Relaxed structures from a DFT study of Si on Hf's site in HfZrO4 (P-1)

They can include metastable forms and reference structures, such as a clean host or a free molecule. Learned potentials proposed many of the starting structures, and made any amorphous part.

A periodic cell (Hf11O48SiZr12, charge -2), relaxed in HSE06:
72
Lattice="-6.0065 5.1987 -5.2178 -6.0416 -5.2094 -5.2139 -3.3502 0.0228 10.493" pbc="T T T"
O -8.576 -0.881 -7.055
Zr -10.28 0.258 -6.727
Hf -7.366 -2.39 -6.279
Hf -7.331 2.844 -6.275
O -9.049 1.748 -5.987
O -6.496 -4.075 -5.297
O -10.96 -1.239 -5.317
O -6.252 1.333 -5.066
O -11.338 1.303 -4.999
O -8.157 -1.724 -4.409
O -8.06 3.52 -4.407
Hf -9.852 -2.809 -4.126
Hf -9.76 2.405 -4.085
Zr -6.884 -0.274 -3.679
Zr -12.057 -0.199 -3.649
O -8.595 0.894 -3.366
O -10.512 -1.338 -2.712
O -5.308 3.889 -2.724
O -5.465 -1.172 -2.492
O -5.811 1.415 -2.477
O -10.921 1.349 -2.432
O -5.964 -4.003 -2.265
O -7.786 -0.989 -1.812
O -12.806 -0.872 -1.76
O -2.518 -0.852 -1.797
O -7.69 4.282 -1.814
Zr -9.347 0.214 -1.491
Zr -4.275 0.206 -1.498
Hf -6.442 -2.38 -1.064
Hf -6.46 2.855 -1.086
O -3.127 1.8 -0.821
O -8.198 -3.495 -0.73
O -8.157 1.717 -0.747
O -10.051 -1.278 -0.095
O -4.866 -1.262 -0.017
O -10.457 1.263 0.172
O -5.402 1.271 0.153
O -7.232 -1.689 0.821
O -7.219 3.519 0.83
O -12.334 -1.732 0.856
Hf -8.959 -2.803 1.11
Hf -8.919 2.398 1.137
Zr -0.83 -0.116 1.513
Zr -11.147 -0.227 1.58
Zr -6.03 -0.217 1.569
O -2.623 0.907 1.823
O -7.735 -4.251 1.904
O -12.834 0.922 1.857
O -7.734 0.9 1.853
O -9.578 -1.324 2.508
O -4.452 -1.339 2.546
O -9.558 3.894 2.552
O -10.088 -3.821 2.693
O -10.047 1.381 2.793
O -4.933 1.356 2.757
O -6.77 -0.893 3.488
Zr -3.33 0.243 3.718
Zr -8.541 -4.936 3.771
Zr -8.505 0.253 3.773
Hf -5.526 -2.375 4.162
Hf -5.587 2.835 4.159
O -7.288 1.742 4.473
O -7.235 -3.519 4.574
O -3.971 -1.25 5.132
O -9.325 -1.09 5.064
O -9.059 3.941 5.168
O -4.492 1.272 5.355
O -6.176 -1.856 6.105
Si -7.592 -2.909 6.255
Hf -8.045 2.423 6.385
Zr -5.143 -0.197 6.795
O -6.884 0.841 7.044

A periodic cell (Hf11O48SiZr12, charge +1, net moment 1 μB), relaxed in HSE06:
72
Lattice="-6.0065 5.1987 -5.2178 -6.0416 -5.2094 -5.2139 -3.3502 0.0228 10.493" pbc="T T T"
O -8.563 -0.867 -7.058
Zr -10.229 0.187 -6.66
Hf -7.317 -2.38 -6.261
Hf -7.341 2.815 -6.298
O -9.058 1.706 -5.986
O -10.947 -1.261 -5.296
O -6.418 -4.01 -5.163
O -6.258 1.333 -5.076
O -11.37 1.276 -5.014
O -8.165 -1.687 -4.434
O -8.113 3.497 -4.429
Hf -9.857 -2.792 -4.077
Hf -9.795 2.387 -4.105
Zr -6.919 -0.251 -3.767
Zr -12.084 -0.197 -3.612
O -8.607 0.866 -3.402
O -5.232 -2.086 -3.096
O -10.486 -1.317 -2.677
O -5.34 3.832 -2.707
O -5.771 1.256 -2.465
O -10.895 1.365 -2.411
O -5.993 -4.005 -2.303
O -7.509 -0.901 -1.853
O -2.498 -0.855 -1.793
O -7.658 4.316 -1.802
O -12.784 -0.809 -1.698
Zr -9.316 0.22 -1.49
Zr -14.548 0.26 -1.388
Zr -4.148 0.297 -1.449
Hf -6.456 2.828 -1.07
Hf -6.493 -2.422 -1.002
O -8.167 1.723 -0.76
O -3.072 1.785 -0.784
O -8.184 -3.506 -0.696
O -4.91 -1.253 -0.183
O -10.007 -1.248 -0.082
O -10.498 1.283 0.165
O -5.364 1.302 0.17
O -7.225 -1.687 0.826
O -7.23 3.54 0.826
O -12.343 -1.691 0.873
Hf -8.927 2.412 1.134
Hf -8.947 -2.795 1.156
Zr -6.039 -0.187 1.546
Zr -0.91 -0.208 1.475
Zr -11.14 -0.211 1.564
O -7.736 0.919 1.845
O -2.634 0.905 1.832
O -12.959 1.003 1.893
O -7.7 -4.188 2.005
O -9.599 -1.312 2.513
O -4.47 -1.326 2.496
O -9.543 3.909 2.551
O -10.076 -3.83 2.764
O -10.06 1.381 2.773
O -4.929 1.374 2.782
O -6.769 -0.878 3.468
Zr -3.341 0.241 3.717
Zr -8.476 0.272 3.755
Hf -5.553 -2.357 4.153
Hf -5.57 2.852 4.19
O -7.277 1.758 4.487
O -7.394 -3.349 4.752
O -4.051 -1.25 5.125
O -9.253 -1.105 5.072
O -9.107 3.936 5.169
O -4.467 1.302 5.391
O -6.268 -1.776 6.153
Si -7.499 -2.837 6.362
Hf -8.03 2.407 6.38
Zr -5.104 -0.154 6.814
O -6.854 0.86 7.082

A periodic cell (Hf11O48SiZr12, charge +4), relaxed in DD-RSH-CAM:
72
Lattice="-6.0065 5.1987 -5.2178 -6.0416 -5.2094 -5.2139 -3.3502 0.0228 10.493" pbc="T T T"
O -8.586 -0.914 -7.087
Zr -10.255 0.156 -6.658
Hf -7.331 -2.366 -6.316
Hf -7.392 2.753 -6.296
O -9.033 1.62 -5.953
O -10.897 -1.309 -5.283
O -6.213 1.175 -5.107
O -11.351 1.231 -5.045
O -5.99 -3.899 -4.89
O -7.994 -1.674 -4.512
O -8.179 3.549 -4.501
Hf -9.739 -2.822 -4.079
Hf -9.787 2.36 -4.114
Si -4.99 -3.138 -3.713
Zr -11.941 -0.275 -3.662
Zr -6.883 -0.233 -3.605
Zr -6.944 4.898 -3.622
O -8.542 0.918 -3.321
O -5.432 -1.718 -2.834
O -10.441 -1.341 -2.689
O -5.372 3.775 -2.677
O -10.874 1.337 -2.481
O -5.831 -3.992 -2.411
O -5.731 1.218 -2.417
O -2.559 -1.035 -1.996
O -7.648 -0.933 -1.789
O -12.753 -0.825 -1.751
O -7.721 4.216 -1.818
Zr -9.321 0.248 -1.47
Zr -4.136 0.195 -1.465
Zr -14.517 0.04 -1.373
Hf -6.48 -2.428 -1.011
Hf -6.446 2.79 -1.029
O -2.883 1.614 -0.735
O -8.166 1.709 -0.685
O -8.122 -3.585 -0.571
O -4.908 -1.275 -0.144
O -10.027 -1.192 -0.024
O -10.6 1.363 0.12
O -5.248 1.31 0.177
O -12.397 -1.623 0.841
O -7.221 -1.623 0.825
O -7.266 3.633 0.789
Hf -8.949 2.434 1.116
Hf -8.937 -2.631 1.16
Zr -5.99 -0.149 1.538
Zr -11.225 -0.125 1.556
O -13.005 1.126 1.836
O -7.682 1.011 1.863
O -2.516 0.965 1.962
O -7.556 -4.062 2.08
O -4.465 -1.361 2.53
O -9.642 -1.249 2.578
O -9.478 3.954 2.574
O -10.047 1.418 2.725
O -10.006 -3.873 2.83
O -4.84 1.368 2.799
O -7.454 -3.394 3.345
O -6.702 -0.765 3.435
Zr -8.388 0.336 3.689
Zr -3.328 0.259 3.78
Hf -5.597 -2.375 3.985
Hf -5.534 2.849 4.205
O -7.255 1.799 4.497
O -8.744 -1.325 5.102
O -4.337 -1.224 5.25
O -9.185 3.896 5.211
O -4.423 1.4 5.432
O -7.607 -2.101 5.544
Hf -8.011 2.375 6.381
Zr -5.022 -0.016 6.88
O -6.801 0.881 7.096

A periodic cell (Hf11O48SiZr12, charge +3, net moment 1 μB), relaxed in DD-RSH-CAM:
72
Lattice="-6.0065 5.1987 -5.2178 -6.0416 -5.2094 -5.2139 -3.3502 0.0228 10.493" pbc="T T T"
O -8.601 -0.913 -7.097
Zr -10.252 0.157 -6.64
Hf -7.34 -2.299 -6.3
Hf -7.376 2.784 -6.276
O -9.03 1.64 -5.952
O -10.925 -1.325 -5.289
O -6.227 1.356 -5.056
O -11.345 1.222 -5.04
O -5.877 -3.816 -4.909
O -8.148 -1.684 -4.475
O -8.179 3.574 -4.485
Hf -9.776 -2.856 -4.082
Hf -9.784 2.367 -4.113
Si -4.889 -3.119 -3.725
Zr -11.942 -0.283 -3.663
Zr -6.88 -0.258 -3.738
O -8.55 0.911 -3.355
O -5.364 -1.704 -2.916
O -10.47 -1.361 -2.693
O -5.369 3.796 -2.673
O -10.863 1.324 -2.472
O -5.807 -3.969 -2.413
O -5.725 1.228 -2.429
O -2.557 -1.018 -1.988
O -7.611 -0.947 -1.842
O -7.71 4.216 -1.819
O -12.763 -0.812 -1.746
Zr -9.285 0.222 -1.506
Zr -4.149 0.197 -1.472
Zr -14.522 0.081 -1.387
Hf -6.475 -2.421 -1.042
Hf -6.448 2.77 -1.041
O -2.914 1.583 -0.707
O -8.167 1.698 -0.693
O -8.114 -3.587 -0.593
O -4.913 -1.291 -0.164
O -10.016 -1.218 -0.073
O -10.57 1.339 0.135
O -5.308 1.28 0.184
O -12.38 -1.624 0.829
O -7.222 -1.639 0.811
O -7.263 3.606 0.804
Hf -8.944 -2.648 1.143
Hf -8.936 2.411 1.134
Zr -11.196 -0.146 1.548
Zr -0.925 -0.27 1.606
Zr -6.032 -0.164 1.569
O -12.989 1.042 1.894
O -7.713 0.966 1.873
O -2.517 0.96 1.973
O -7.56 -4.072 2.055
O -4.478 -1.355 2.53
O -9.653 -1.26 2.5
O -9.48 3.945 2.584
O -10.018 -3.871 2.826
O -4.863 1.343 2.809
O -10.06 1.414 2.755
O -7.453 -3.369 3.3
O -6.742 -0.8 3.508
Zr -3.33 0.248 3.783
Zr -8.463 0.306 3.762
Hf -5.567 -2.393 4.023
Hf -5.555 2.841 4.198
O -7.274 1.796 4.504
O -9.287 -1.071 5.036
O -4.267 -1.225 5.239
O -9.188 3.987 5.222
O -4.428 1.383 5.424
O -7.007 -2.324 5.756
Hf -8.008 2.398 6.398
Zr -5.028 -0.035 6.879
O -6.798 0.888 7.085

A periodic cell (Hf11O48SiZr12, charge +2), relaxed in DD-RSH-CAM:
72
Lattice="-6.0065 5.1987 -5.2178 -6.0416 -5.2094 -5.2139 -3.3502 0.0228 10.493" pbc="T T T"
O -8.567 -0.926 -7.11
Zr -10.23 0.179 -6.716
Hf -7.365 -2.313 -6.31
Hf -7.32 2.816 -6.324
O -9.021 1.673 -6.022
O -10.944 -1.291 -5.332
O -11.363 1.256 -5.115
O -6.221 1.386 -5.093
O -6.082 -3.938 -4.973
O -8.159 -1.681 -4.458
O -8.132 3.53 -4.487
Hf -9.803 2.391 -4.17
Hf -9.811 -2.816 -4.109
Zr -6.936 -0.172 -3.809
O -4.343 -1.904 -3.714
Zr -12.045 -0.227 -3.691
O -8.604 0.921 -3.4
O -5.268 -1.291 -2.837
O -10.484 -1.342 -2.728
O -5.375 3.86 -2.718
O -5.678 -3.813 -2.577
O -10.899 1.333 -2.496
O -5.741 1.339 -2.475
O -7.55 -0.89 -1.881
O -2.508 -0.912 -1.897
O -12.755 -0.863 -1.777
O -7.701 4.265 -1.826
Zr -9.292 0.203 -1.527
Zr -4.185 0.258 -1.491
Zr -14.426 0.203 -1.444
Hf -6.445 -2.418 -1.106
Hf -6.454 2.804 -1.077
O -8.174 1.716 -0.752
O -8.106 -3.54 -0.744
O -2.964 1.664 -0.734
O -4.891 -1.272 -0.17
O -9.985 -1.264 -0.131
O -10.49 1.267 0.124
O -5.333 1.281 0.15
O -12.311 -1.715 0.803
O -7.185 -1.675 0.751
O -7.269 3.565 0.779
Hf -8.851 -2.769 1.11
Hf -8.926 2.384 1.123
Zr -0.946 -0.267 1.545
Zr -11.107 -0.244 1.501
Zr -6.019 -0.204 1.533
O -12.938 0.756 1.795
O -7.705 0.921 1.839
O -2.572 0.93 1.905
O -7.645 -4.182 1.988
O -9.589 -1.339 2.46
O -4.455 -1.344 2.498
O -9.49 3.918 2.554
O -10.039 1.376 2.74
O -10.012 -3.859 2.833
O -4.892 1.331 2.78
O -6.794 -0.949 3.442
Zr -3.349 0.234 3.728
Zr -8.451 0.266 3.732
Hf -5.579 -2.473 4.047
Hf -5.538 2.826 4.159
O -7.242 1.726 4.482
O -7.243 -3.424 4.811
O -9.365 -1.033 5.006
O -9.123 3.983 5.156
O -4.385 -1.297 5.26
O -4.364 1.312 5.392
Si -8.052 -3.445 6.365
Hf -8.003 2.429 6.359
Zr -5.022 -0.026 6.909
O -6.785 0.923 7.089

A periodic cell (Hf11O48SiZr12, charge +1, net moment 1 μB), relaxed in DD-RSH-CAM:
72
Lattice="-6.0065 5.1987 -5.2178 -6.0416 -5.2094 -5.2139 -3.3502 0.0228 10.493" pbc="T T T"
O -8.587 -0.893 -7.11
Zr -10.207 0.212 -6.677
Hf -7.32 -2.323 -6.306
Hf -7.343 2.811 -6.312
O -9.025 1.668 -5.963
O -10.942 -1.268 -5.337
O -6.229 1.32 -5.078
O -11.343 1.283 -5.026
O -6.008 -3.8 -4.85
O -8.165 -1.637 -4.49
O -8.136 3.539 -4.469
Hf -9.819 -2.796 -4.081
Hf -9.777 2.371 -4.093
Zr -6.87 -0.292 -3.752
Zr -12.066 -0.21 -3.663
O -8.57 0.895 -3.372
O -5.368 -1.972 -3.044
O -10.49 -1.327 -2.709
O -5.379 3.796 -2.742
O -5.742 1.222 -2.45
O -10.891 1.348 -2.424
O -6.059 -4.091 -2.215
O -7.574 -0.917 -1.871
O -2.549 -0.924 -1.853
O -12.806 -0.887 -1.793
O -7.677 4.279 -1.843
Zr -9.318 0.226 -1.511
Zr -14.469 0.255 -1.413
Zr -4.132 0.287 -1.438
Hf -6.453 2.807 -1.081
Hf -6.498 -2.393 -1.038
O -8.191 -3.518 -0.694
O -8.151 1.699 -0.746
O -2.948 1.687 -0.713
O -4.933 -1.243 -0.191
O -10.05 -1.247 -0.103
O -10.489 1.29 0.168
O -5.311 1.315 0.171
O -7.251 -1.664 0.786
O -12.398 -1.632 0.806
O -7.239 3.557 0.764
Hf -8.919 2.405 1.12
Hf -8.945 -2.812 1.16
Zr -11.182 -0.182 1.52
Zr -6.035 -0.205 1.53
Zr -0.91 -0.223 1.5
O -2.587 0.932 1.868
O -13.078 1.049 1.887
O -7.704 0.956 1.862
O -7.694 -4.219 1.955
O -9.646 -1.305 2.473
O -4.475 -1.325 2.477
O -9.592 3.881 2.51
O -10.054 1.364 2.77
O -4.894 1.361 2.792
O -10.021 -3.846 2.891
O -6.788 -0.892 3.401
Zr -3.346 0.234 3.731
Zr -8.462 0.273 3.73
Hf -5.594 -2.37 4.149
Hf -5.562 2.841 4.175
O -7.255 1.722 4.508
O -7.293 -3.443 4.629
O -9.206 -1.14 5.042
O -4.116 -1.262 5.129
O -9.174 4.002 5.128
O -4.462 1.287 5.438
O -6.496 -1.766 6.063
Si -7.827 -2.896 6.232
Hf -8.022 2.393 6.371
Zr -5.194 -0.257 6.781
O -6.8 0.944 7.138

A periodic cell (Hf11O48SiZr12), relaxed in DD-RSH-CAM:
72
Lattice="-6.0065 5.1987 -5.2178 -6.0416 -5.2094 -5.2139 -3.3502 0.0228 10.493" pbc="T T T"
O -8.609 -0.883 -7.113
Zr -10.285 0.213 -6.654
Hf -7.371 -2.379 -6.295
Hf -7.343 2.834 -6.268
O -9.036 1.688 -5.943
O -10.982 -1.271 -5.302
O -6.464 -4.017 -5.182
O -6.227 1.326 -5.067
O -11.336 1.285 -4.964
O -8.19 -1.677 -4.47
O -8.11 3.531 -4.439
Hf -9.863 -2.808 -4.088
Hf -9.752 2.378 -4.083
Zr -6.873 -0.305 -3.778
Zr -12.093 -0.192 -3.609
O -8.566 0.872 -3.36
O -5.195 -1.851 -3.131
O -10.512 -1.325 -2.699
O -5.354 3.775 -2.705
O -5.762 1.217 -2.463
O -10.865 1.352 -2.377
O -5.975 -4.153 -2.22
O -7.531 -0.984 -1.899
O -2.502 -0.874 -1.824
O -7.746 4.198 -1.835
O -12.799 -0.812 -1.715
Zr -9.288 0.2 -1.5
Zr -4.164 0.255 -1.471
Hf -6.454 -2.507 -1.088
Hf -6.469 2.813 -1.075
O -3.09 1.747 -0.771
O -8.165 -3.557 -0.675
O -8.145 1.661 -0.711
O -4.92 -1.282 -0.22
O -10.023 -1.251 -0.111
O -10.499 1.297 0.19
O -5.362 1.277 0.173
O -7.232 -1.678 0.761
O -12.367 -1.646 0.83
O -7.252 3.56 0.811
Hf -8.925 -2.779 1.137
Hf -8.93 2.409 1.144
Zr -6.056 -0.221 1.518
Zr -0.868 -0.167 1.538
Zr -11.17 -0.193 1.567
O -7.723 0.933 1.863
O -2.604 0.937 1.873
O -7.674 -4.144 2.048
O -12.934 1.131 1.954
O -9.63 -1.293 2.466
O -4.504 -1.331 2.478
O -9.541 3.929 2.552
O -10.053 -3.817 2.761
O -10.039 1.398 2.79
O -4.915 1.366 2.783
O -6.799 -0.911 3.429
Zr -3.334 0.229 3.711
Zr -8.477 0.275 3.74
Zr -8.546 -4.903 3.859
Hf -5.566 -2.361 4.16
Hf -5.573 2.856 4.176
O -7.256 1.732 4.498
O -7.419 -3.312 4.825
O -9.314 -1.102 5
O -4.057 -1.253 5.116
O -9.097 3.951 5.178
O -4.45 1.314 5.391
O -6.252 -1.708 6.121
Si -7.487 -2.723 6.424
Hf -8.024 2.401 6.38
Zr -5.079 -0.133 6.817
O -6.802 0.918 7.109

A periodic cell (Hf11O48SiZr12, charge -1, net moment 1 μB), relaxed in DD-RSH-CAM:
72
Lattice="-6.0065 5.1987 -5.2178 -6.0416 -5.2094 -5.2139 -3.3502 0.0228 10.493" pbc="T T T"
O -8.589 -0.88 -7.085
Zr -10.301 0.241 -6.701
Hf -7.374 -2.391 -6.268
Hf -7.35 2.828 -6.275
O -9.056 1.719 -5.979
O -10.976 -1.249 -5.324
O -6.406 -4.039 -5.245
O -6.242 1.316 -5.064
O -11.341 1.291 -5.002
O -8.165 -1.702 -4.434
O -8.083 3.53 -4.427
Hf -9.847 -2.813 -4.122
Hf -9.762 2.398 -4.095
Zr -6.883 -0.278 -3.685
Zr -12.076 -0.2 -3.646
O -8.59 0.906 -3.346
O -10.532 -1.331 -2.714
O -5.332 3.89 -2.73
O -5.438 -1.213 -2.555
O -5.797 1.399 -2.466
O -10.912 1.357 -2.426
O -5.926 -3.988 -2.298
O -7.769 -0.986 -1.831
O -12.826 -0.877 -1.77
O -2.526 -0.873 -1.823
O -7.702 4.273 -1.824
Zr -14.57 0.226 -1.453
Zr -9.341 0.211 -1.493
Zr -4.274 0.197 -1.503
Hf -6.445 -2.379 -1.076
Hf -6.476 2.846 -1.083
O -3.097 1.759 -0.789
O -8.177 -3.514 -0.707
O -8.164 1.703 -0.727
O -10.059 -1.268 -0.089
O -4.892 -1.265 -0.042
O -10.471 1.278 0.183
O -5.388 1.274 0.158
O -12.361 -1.685 0.834
O -7.241 -1.667 0.799
O -7.244 3.543 0.813
Hf -8.937 -2.801 1.116
Hf -8.916 2.39 1.144
Zr -0.852 -0.124 1.522
Zr -11.135 -0.242 1.576
Zr -6.04 -0.211 1.56
O -7.726 0.917 1.878
O -2.603 0.933 1.855
O -12.854 0.979 1.861
O -7.721 -4.222 1.951
O -9.598 -1.33 2.509
O -4.458 -1.33 2.528
O -9.577 3.899 2.544
O -10.086 -3.841 2.72
O -10.037 1.371 2.8
O -4.915 1.357 2.77
O -6.777 -0.912 3.461
Zr -3.321 0.256 3.724
Zr -8.495 0.246 3.781
Hf -5.5 -2.354 4.125
Hf -5.592 2.838 4.165
O -7.274 1.721 4.498
O -7.236 -3.514 4.61
O -4.038 -1.243 5.139
O -9.289 -1.127 5.079
O -9.094 3.931 5.158
O -4.471 1.292 5.373
O -6.273 -1.817 6.087
Si -7.437 -2.978 6.179
Hf -8.047 2.424 6.381
Zr -5.147 -0.161 6.812
O -6.861 0.882 7.075

A periodic cell (Hf11O48SiZr12, charge -2), relaxed in DD-RSH-CAM:
72
Lattice="-6.0065 5.1987 -5.2178 -6.0416 -5.2094 -5.2139 -3.3502 0.0228 10.493" pbc="T T T"
O -8.588 -0.905 -7.081
Zr -10.274 0.255 -6.723
Hf -7.375 -2.394 -6.278
Hf -7.338 2.843 -6.273
O -9.039 1.726 -5.968
O -6.497 -4.092 -5.31
O -10.971 -1.241 -5.326
O -6.241 1.344 -5.059
O -11.328 1.303 -4.989
O -8.168 -1.712 -4.425
O -8.074 3.538 -4.428
Hf -9.849 -2.812 -4.126
Hf -9.759 2.406 -4.089
Zr -6.898 -0.268 -3.687
Zr -12.067 -0.197 -3.653
O -8.583 0.915 -3.341
O -10.532 -1.337 -2.722
O -5.323 3.899 -2.737
O -5.497 -1.134 -2.474
O -5.79 1.431 -2.469
O -10.903 1.345 -2.423
O -5.957 -4.017 -2.247
O -7.811 -1.017 -1.841
O -12.821 -0.896 -1.784
O -2.531 -0.872 -1.817
O -7.702 4.262 -1.835
Zr -9.34 0.211 -1.485
Zr -4.272 0.209 -1.495
Zr -14.543 0.257 -1.449
Hf -6.451 -2.377 -1.063
Hf -6.466 2.859 -1.087
O -3.118 1.781 -0.798
O -8.184 -3.519 -0.709
O -8.142 1.696 -0.73
O -10.06 -1.284 -0.103
O -4.878 -1.267 -0.023
O -10.441 1.262 0.18
O -5.392 1.271 0.163
O -12.349 -1.707 0.831
O -7.246 -1.667 0.799
O -7.234 3.542 0.808
Hf -8.953 -2.807 1.109
Hf -8.911 2.397 1.133
Zr -0.844 -0.114 1.512
Zr -11.147 -0.235 1.574
Zr -6.036 -0.218 1.565
O -2.609 0.93 1.849
O -7.716 -4.224 1.932
O -12.805 0.944 1.88
O -7.718 0.923 1.874
O -9.588 -1.324 2.498
O -4.468 -1.337 2.54
O -9.575 3.896 2.544
O -10.068 -3.823 2.697
O -10.029 1.381 2.799
O -4.917 1.351 2.767
O -6.785 -0.914 3.466
Zr -3.321 0.241 3.724
Zr -8.5 0.258 3.774
Hf -5.531 -2.379 4.159
Hf -5.59 2.833 4.161
O -7.272 1.72 4.495
O -7.218 -3.546 4.603
O -9.359 -1.067 5.045
O -3.982 -1.255 5.121
O -9.07 3.935 5.158
O -4.479 1.273 5.363
O -6.175 -1.846 6.086
Si -7.552 -2.921 6.256
Hf -8.041 2.426 6.383
Zr -5.147 -0.192 6.799
O -6.867 0.866 7.069

A periodic cell (Hf11O48SiZr12, charge +1, net moment 1 μB), relaxed in DD-RSH-CAM:
72
Lattice="-6.0065 5.1987 -5.2178 -6.0416 -5.2094 -5.2139 -3.3502 0.0228 10.493" pbc="T T T"
O -8.576 -0.886 -7.08
Zr -10.21 0.177 -6.655
Hf -7.324 -2.385 -6.265
Hf -7.343 2.815 -6.296
O -9.042 1.679 -5.961
O -10.957 -1.264 -5.309
O -6.441 -4.027 -5.176
O -6.245 1.338 -5.07
O -11.359 1.277 -5.008
O -8.181 -1.669 -4.453
O -8.133 3.511 -4.449
Hf -9.856 -2.791 -4.076
Hf -9.798 2.382 -4.099
Zr -6.928 -0.251 -3.781
Zr -12.091 -0.194 -3.614
O -8.599 0.881 -3.381
O -5.234 -2.091 -3.111
O -10.504 -1.314 -2.688
O -5.358 3.829 -2.718
O -5.752 1.244 -2.461
O -10.885 1.363 -2.398
O -6.002 -4.038 -2.288
O -7.516 -0.92 -1.879
O -2.505 -0.865 -1.808
O -7.676 4.29 -1.825
O -12.802 -0.828 -1.722
Zr -9.312 0.221 -1.493
Zr -14.55 0.265 -1.38
Zr -4.136 0.304 -1.443
Hf -6.459 2.825 -1.075
Hf -6.489 -2.419 -1.011
O -3.063 1.774 -0.761
O -8.165 -3.53 -0.68
O -8.155 1.703 -0.741
O -4.918 -1.254 -0.198
O -10.018 -1.247 -0.095
O -10.488 1.285 0.174
O -5.353 1.302 0.179
O -12.356 -1.663 0.846
O -7.231 -1.667 0.794
O -7.24 3.56 0.803
Hf -8.921 2.411 1.132
Hf -8.937 -2.792 1.155
Zr -6.041 -0.188 1.546
Zr -0.925 -0.22 1.463
Zr -11.138 -0.212 1.56
O -2.626 0.918 1.85
O -7.719 0.939 1.866
O -12.935 1.031 1.93
O -7.682 -4.164 2.032
O -9.611 -1.311 2.496
O -4.488 -1.326 2.49
O -9.553 3.91 2.543
O -10.056 -3.83 2.766
O -10.045 1.381 2.78
O -4.916 1.372 2.79
O -6.784 -0.893 3.451
Zr -3.336 0.239 3.718
Zr -8.473 0.274 3.754
Hf -5.565 -2.357 4.159
Hf -5.574 2.853 4.187
O -7.262 1.736 4.509
O -7.402 -3.353 4.799
O -4.066 -1.25 5.12
O -9.287 -1.09 5.05
O -9.12 3.931 5.161
O -4.446 1.308 5.396
O -6.269 -1.756 6.15
Si -7.477 -2.821 6.399
Hf -8.026 2.408 6.381
Zr -5.098 -0.145 6.819
O -6.821 0.898 7.111
